Relaxed surfaces of Mg2HgTe3 (Cc)

Miller indices refer to the conventional cell with roughly a = 8.0 Å, b = 13.9 Å, c = 8.0 Å, beta = 109.7°. A slab's termination, or an adsorbate's site, needn't be the most stable one. Unless it was free, the lattice is the bulk crystal's, which may come from another functional.

A (010) slab with O added as an adsorbate (4 Hg, 8 Mg, 1 O and 12 Te atoms), relaxed in r2SCAN+rVV10 with the first 16 atoms held:
25
Lattice="7.9163 0 0 2.6594 7.4765 0 0 0 25.7615" pbc="T T F"
Te 8.002 2.796 5.718
Te 5.339 6.604 5.714
Mg 0.295 0.193 6.52
Hg 5.653 3.992 6.556
Mg 9.191 3.672 8.053
Mg 6.547 7.42 8.061
Te 3.881 2.725 8.32
Te 9.152 6.449 8.254
Te 7.842 2.78 10.373
Te 5.279 6.481 10.402
Mg 5.199 3.695 10.578
Hg 10.519 7.422 10.604
Hg 9.19 3.684 12.658
Mg 6.528 7.434 12.684
Te 3.949 2.742 12.86
Te 9.171 6.518 12.889
Te 7.727 2.759 15.05
Te 5.251 6.592 14.993
Mg 5.12 3.817 15.159
Mg 10.509 7.455 15.23
O 3.627 3.494 16.317
Mg 1.77 3.927 16.564
Hg 4.375 0.06 16.942
Te 9.472 6.44 17.591
Te 3.926 2.544 18.076

A (010) slab with O added as an adsorbate (4 Hg, 8 Mg, 1 O and 12 Te atoms), relaxed in r2SCAN+rVV10 with the first 16 atoms held:
25
Lattice="7.9163 0 0 2.6594 7.4765 0 0 0 25.7615" pbc="T T F"
Te 8.002 2.796 5.718
Te 5.339 6.604 5.714
Mg 0.295 0.193 6.52
Hg 5.653 3.992 6.556
Mg 9.191 3.672 8.053
Mg 6.547 7.42 8.061
Te 3.881 2.725 8.32
Te 9.152 6.449 8.254
Te 7.842 2.78 10.373
Te 5.279 6.481 10.402
Mg 5.199 3.695 10.578
Hg 10.519 7.422 10.604
Hg 9.19 3.684 12.658
Mg 6.528 7.434 12.684
Te 3.949 2.742 12.86
Te 9.171 6.518 12.889
Te 7.771 2.69 14.964
Te 5.222 6.572 14.981
Mg 5.207 3.784 15.184
Mg 10.485 7.409 15.188
Hg 4.246 0.575 16.648
Mg 1.441 3.682 16.953
Te 4.006 3.16 17.569
Te 9.209 6.966 17.692
O 8.621 5.146 17.8

A (010) slab with S added as an adsorbate (4 Hg, 8 Mg, 1 S and 12 Te atoms), relaxed in r2SCAN+rVV10 with the first 16 atoms held:
25
Lattice="7.9163 0 0 2.6594 7.4765 0 0 0 25.7615" pbc="T T F"
Te 8.002 2.796 5.718
Te 5.339 6.604 5.714
Mg 0.295 0.193 6.52
Hg 5.653 3.992 6.556
Mg 9.191 3.672 8.053
Mg 6.547 7.42 8.061
Te 3.881 2.725 8.32
Te 9.152 6.449 8.254
Te 7.842 2.78 10.373
Te 5.279 6.481 10.402
Mg 5.199 3.695 10.578
Hg 10.519 7.422 10.604
Hg 9.19 3.684 12.658
Mg 6.528 7.434 12.684
Te 3.949 2.742 12.86
Te 9.171 6.518 12.889
Te 5.136 6.446 14.864
Te 7.917 2.751 15.066
Mg 5.296 3.663 15.127
Mg 10.462 7.436 15.237
Mg 1.706 3.962 16.89
Hg 6.739 7.375 16.931
S 4.136 3.838 17.25
Te 9.27 6.607 17.592
Te 3.061 2.005 18.494

A (010) slab with S added as an adsorbate (4 Hg, 8 Mg, 1 S and 12 Te atoms), relaxed in r2SCAN+rVV10 with the first 16 atoms held:
25
Lattice="7.9163 0 0 2.6594 7.4765 0 0 0 25.7615" pbc="T T F"
Te 8.002 2.796 5.718
Te 5.339 6.604 5.714
Mg 0.295 0.193 6.52
Hg 5.653 3.992 6.556
Mg 9.191 3.672 8.053
Mg 6.547 7.42 8.061
Te 3.881 2.725 8.32
Te 9.152 6.449 8.254
Te 7.842 2.78 10.373
Te 5.279 6.481 10.402
Mg 5.199 3.695 10.578
Hg 10.519 7.422 10.604
Hg 9.19 3.684 12.658
Mg 6.528 7.434 12.684
Te 3.949 2.742 12.86
Te 9.171 6.518 12.889
Te 5.13 6.487 14.879
Te 7.912 2.715 15.039
Mg 5.322 3.714 15.078
Mg 10.433 7.401 15.258
Hg 6.779 7.392 16.949
Mg 1.675 3.757 16.983
Te 9.242 6.485 17.606
Te 4.425 3.732 17.709
S 2.868 1.867 18.111

A (010) slab with S added as an adsorbate (4 Hg, 8 Mg, 1 S and 12 Te atoms), relaxed in r2SCAN+rVV10 with the first 16 atoms held:
25
Lattice="7.9163 0 0 2.6594 7.4765 0 0 0 25.7615" pbc="T T F"
Te 8.002 2.796 5.718
Te 5.339 6.604 5.714
Mg 0.295 0.193 6.52
Hg 5.653 3.992 6.556
Mg 9.191 3.672 8.053
Mg 6.547 7.42 8.061
Te 3.881 2.725 8.32
Te 9.152 6.449 8.254
Te 7.842 2.78 10.373
Te 5.279 6.481 10.402
Mg 5.199 3.695 10.578
Hg 10.519 7.422 10.604
Hg 9.19 3.684 12.658
Mg 6.528 7.434 12.684
Te 3.949 2.742 12.86
Te 9.171 6.518 12.889
Te 7.77 2.654 14.959
Te 5.253 6.586 14.993
Mg 5.227 3.799 15.211
Mg 10.5 7.356 15.169
Hg 4.148 0.769 16.605
Mg 9.197 3.796 17.006
Te 3.886 3.313 17.569
Te 9.153 7.118 17.659
S 7.853 5.19 18.311

A (010) slab (4 Hg, 8 Mg and 12 Te atoms), relaxed in r2SCAN+rVV10 with the first 16 atoms held:
24
Lattice="7.9163 0 0 2.6594 7.4765 0 0 0 25.7615" pbc="T T F"
Te 8.002 2.796 5.718
Te 5.339 6.604 5.714
Mg 0.295 0.193 6.52
Hg 5.653 3.992 6.556
Mg 9.191 3.672 8.053
Mg 6.547 7.42 8.061
Te 3.881 2.725 8.32
Te 9.152 6.449 8.254
Te 7.842 2.78 10.373
Te 5.279 6.481 10.402
Mg 5.199 3.695 10.578
Hg 10.519 7.422 10.604
Hg 9.19 3.684 12.658
Mg 6.528 7.434 12.684
Te 3.949 2.742 12.86
Te 9.171 6.518 12.889
Te 5.208 6.475 14.946
Te 7.816 2.718 15.008
Mg 5.209 3.693 15.2
Mg 10.511 7.415 15.213
Hg 4.313 0.265 16.713
Mg 1.606 3.937 16.757
Te 4 2.879 17.55
Te 9.322 6.544 17.549
